Relaxed point defects in FeGeSi30 (P1)

Each is one defect in a periodic cell, named by the atoms that it adds and removes. Nearby atoms may have rearranged, and its site needn't be the most stable one. Unless it was free, the lattice is the bulk crystal's, which may come from another functional.

One interstitial Cu atom (CuFe2Ge2Si60, charge -1), loosely relaxed in r2SCAN:
65
Lattice="5.1526 -2.0226 -8.5232 5.155 -8.7595 -0.0009 -12.0228 -8.759 -0.0014" pbc="T T T"
Fe 5.116 -2.117 -8.357
Si -5.159 -12.255 -8.092
Si 2.563 -14.466 -8.018
Si 3.383 -12.247 -8.031
Si 6.052 -5.711 -8.006
Si -1.705 -9.423 -7.468
Si 7.738 -7.259 -7.462
Si -0.871 -7.223 -7.483
Si 6.698 -9.41 -7.324
Ge -0.829 -13.13 -6.957
Si 0.096 -10.893 -7.009
Si 8.523 -10.804 -6.988
Ge 2.599 -4.338 -6.953
Si 0.884 -14.699 -6.4
Si -5.161 -8.131 -6.436
Si 3.355 -8.056 -6.38
Si 4.332 -5.901 -6.406
Si -4.284 -11.818 -5.926
Si 4.257 -11.779 -5.871
Si -3.431 -9.626 -5.856
Si 5.003 -9.561 -5.745
Si -3.408 -15.524 -5.329
Si -2.585 -13.317 -5.328
Si -0.065 -6.702 -5.335
Si 0.835 -4.53 -5.325
Si -7.72 -10.445 -4.846
Si 0.861 -10.432 -4.821
Si -6.835 -8.273 -4.786
Si 1.634 -8.216 -4.804
Si -6.843 -14.177 -4.261
Si 1.701 -14.149 -4.253
Si -6 -11.968 -4.321
Si 2.57 -11.954 -4.258
Si -5.123 -15.697 -3.725
Si -2.579 -9.098 -3.715
Si 5.995 -9.111 -3.652
Si -1.743 -6.899 -3.717
Si -1.728 -12.815 -3.197
Si -0.867 -10.618 -3.221
Si 1.724 -4.064 -3.194
Si 2.587 -1.868 -3.231
Si -0.014 -14.324 -2.667
Si 2.616 -7.821 -2.702
Si 3.451 -5.59 -2.664
Si -5.991 -7.759 -2.644
Si -5.132 -11.463 -2.17
Si -1.685 -2.67 -2.125
Si -4.251 -9.257 -2.033
Si 4.382 -9.232 -1.909
Si -4.324 -15.197 -1.57
Si -3.453 -13.003 -1.61
Si -0.857 -6.425 -1.589
Si 0.003 -4.225 -1.588
Si -8.56 -10.122 -1.104
Si -0.002 -10.122 -1.082
Si -7.73 -7.923 -1.075
Si 0.868 -7.932 -1.042
Si -6.851 -11.609 -0.599
Si -3.43 -2.901 -0.572
Si -7.646 -13.814 -0.528
Cu 3.337 -7.256 -0.455
Si -4.293 -5.087 -0.54
Si -6.092 -15.536 -0.009
Fe -3.412 -8.769 -0.003
Si -2.606 -6.675 -0.002

One interstitial Cu atom (CuFe2Ge2Si60, atomic moments summing to 0.8 μB), relaxed in r2SCAN:
65
Lattice="5.1526 -2.0226 -8.5232 5.155 -8.7595 -0.0009 -12.0228 -8.759 -0.0014" pbc="T T T"
Si -0.914 -17.512 -8.524
Fe -6.842 -10.863 -8.434
Si -5.141 -12.285 -8.054
Si 2.564 -14.466 -8.007
Si 3.372 -12.244 -8.03
Si 6.024 -5.718 -8.001
Si -1.71 -9.423 -7.462
Si -0.87 -7.227 -7.476
Si 7.727 -7.245 -7.454
Si 6.751 -9.421 -7.356
Si 0.088 -10.894 -7.008
Si 8.6 -10.847 -6.996
Ge 2.588 -4.348 -6.954
Ge -0.833 -13.129 -6.943
Si 0.884 -14.691 -6.394
Si -5.163 -8.122 -6.41
Si 3.386 -8.075 -6.394
Si 4.318 -5.905 -6.399
Si -4.289 -11.807 -5.897
Si 4.26 -11.789 -5.875
Si -3.434 -9.62 -5.85
Si 5.049 -9.586 -5.762
Si -3.415 -15.513 -5.324
Si -2.588 -13.312 -5.318
Si -0.041 -6.715 -5.335
Si 0.833 -4.534 -5.323
Si -7.723 -10.435 -4.831
Si 0.857 -10.446 -4.82
Si -6.847 -8.264 -4.778
Si 1.66 -8.242 -4.821
Si -6.853 -14.166 -4.261
Si -6.01 -11.961 -4.305
Si 2.568 -11.959 -4.265
Si -3.443 -5.399 -4.249
Si -5.136 -15.682 -3.729
Si -2.582 -9.098 -3.71
Si 6.001 -9.096 -3.662
Si -1.728 -6.909 -3.722
Si -1.724 -12.819 -3.192
Si -0.873 -10.621 -3.219
Si 1.706 -4.047 -3.196
Si 2.579 -1.86 -3.221
Si 2.578 -7.788 -2.706
Si -5.162 -5.57 -2.665
Si 3.432 -5.569 -2.679
Si -5.995 -7.759 -2.637
Si -5.124 -11.464 -2.163
Si 3.445 -11.442 -2.124
Si -4.256 -9.255 -2.034
Si 4.343 -9.24 -1.961
Si -4.317 -15.197 -1.582
Si -3.445 -13 -1.599
Si -0.871 -6.415 -1.591
Si -0.007 -4.219 -1.589
Si -8.565 -10.128 -1.095
Si -0.013 -10.123 -1.081
Si -7.731 -7.929 -1.066
Si 0.846 -7.928 -1.05
Si -6.839 -11.616 -0.589
Si -3.448 -2.903 -0.569
Si -7.689 -13.8 -0.538
Cu 3.368 -7.266 -0.47
Si -4.3 -5.093 -0.537
Fe -3.422 -8.766 -0.002
Si -2.61 -6.675 -0.003

One interstitial Cu atom (CuFe4Ge4Si120, charge +1), relaxed in r2SCAN:
129
Lattice="-8.5913 6.7372 -8.5226 -1.7187 10.7819 8.5243 12.0228 8.759 0.0014" pbc="T T T"
Si -2.575 10.284 -7.456
Si 1.809 15.377 -7.023
Ge 0.873 13.151 -6.933
Si -6.853 9.457 -6.392
Si -5.979 11.643 -6.391
Cu 4.295 15.939 -6.384
Si -5.964 5.679 -5.853
Si -2.603 14.495 -5.879
Si -5.128 7.904 -5.844
Si -1.712 10.771 -5.322
Si -0.897 12.975 -5.316
Si -0.858 7.078 -4.805
Si 0.012 9.255 -4.78
Si 2.524 15.838 -4.75
Si 3.435 18.033 -4.761
Si 3.425 12.113 -4.261
Si -4.298 14.326 -4.262
Si -5.151 12.126 -4.242
Si 4.291 14.31 -4.246
Si -4.306 8.423 -3.694
Si -3.436 10.602 -3.722
Si 5.148 10.6 -3.718
Si -0.889 17.188 -3.71
Si -0.008 19.363 -3.719
Si -3.449 4.716 -3.166
Si -2.589 6.903 -3.208
Si -8.617 13.475 -3.184
Si -0.04 13.458 -3.185
Si 0.791 15.653 -3.163
Si -1.721 3.186 -2.665
Si -6.889 11.955 -2.666
Si 1.7 11.951 -2.664
Si 0.869 9.758 -2.644
Si 4.308 18.521 -2.625
Si 1.711 6.073 -2.124
Si -3.449 14.835 -2.12
Si 5.149 14.843 -2.111
Si 2.606 8.265 -2.03
Si -2.555 17.027 -2.025
Si 6.049 17.032 -2.011
Si -2.589 11.084 -1.588
Si 5.997 11.087 -1.585
Si -1.757 13.294 -1.576
Si 6.837 13.293 -1.582
Si 0.844 19.852 -1.587
Si 1.687 22.059 -1.58
Si -1.743 7.41 -1.074
Si 6.843 7.413 -1.074
Si -0.859 9.589 -1.065
Si 7.726 9.589 -1.058
Si -6.904 16.182 -1.07
Si 1.691 16.176 -1.056
Si -6.015 18.352 -1.061
Si 2.568 18.354 -1.058
Si -0.03 5.872 -0.561
Si -5.194 14.639 -0.56
Si 3.399 14.632 -0.558
Si -0.868 3.671 -0.526
Si -6.025 12.437 -0.536
Si 2.567 12.432 -0.536
Si -2.587 21.193 -0.537
Si 0.802 2.052 -0.011
Fe 3.431 8.753 0.008
Si 4.25 10.844 -0.004
Si -4.337 10.852 -0.006
Fe -1.723 17.515 0.008
Fe 6.868 17.519 0.03
Si -0.903 19.606 -0.005
Si 4.301 5.071 0.521
Si -3.506 7.298 0.503
Si 5.082 7.306 0.504
Si -0.865 13.825 0.533
Si 7.713 13.831 0.533
Si -8.698 16.085 0.487
Si -0.081 16.06 0.513
Si 2.558 22.596 0.543
Si 0.011 10.116 1.05
Si 8.601 10.12 1.062
Si 0.86 12.307 1.068
Si 9.439 12.311 1.064
Si -5.141 18.872 1.051
Si 3.435 18.876 1.063
Si 4.284 21.069 1.061
Si 1.793 8.645 1.536
Si -3.358 17.4 1.538
Si 5.214 17.398 1.541
Ge 0.857 6.427 1.582
Ge -4.267 15.17 1.574
Ge 4.299 15.171 1.587
Si -3.44 11.42 2.116
Si 5.144 11.418 2.117
Si -2.554 13.604 2.138
Si 6.018 13.605 2.132
Si -0.011 20.174 2.118
Si 0.863 22.361 2.135
Si -2.603 7.756 2.642
Si 0.833 16.515 2.649
Si -1.712 9.924 2.652
Si 6.875 9.927 2.669
Si 1.716 18.685 2.676
Si -0.894 6.24 3.215
Si 1.722 12.792 3.206
Si 10.298 12.802 3.197
Si -5.988 14.942 3.229
Si 2.537 14.994 3.211
Si 5.147 21.532 3.202
Si 2.577 9.098 3.72
Si 3.449 11.277 3.746
Si 6.006 17.849 3.72
Si 6.878 20.026 3.735
Si 7.715 16.327 4.249
Si -1.715 14.145 4.269
Si 6.861 14.136 4.264
Si -0.865 16.344 4.263
Si -0.862 10.439 4.788
Si -0.004 12.622 4.804
Si 2.56 19.201 4.816
Si 0.843 8.922 5.317
Si 3.405 15.495 5.335
Si 4.274 17.682 5.32
Si 4.302 11.786 5.883
Si 5.135 13.977 5.856
Si 7.719 20.549 5.873
Si 8.566 16.833 6.39
Si 9.44 19.02 6.394
Si 0.848 13.105 6.942
Si 1.684 15.316 6.941
Si 6.835 16.66 7.966
Fe 10.255 19.515 8.428
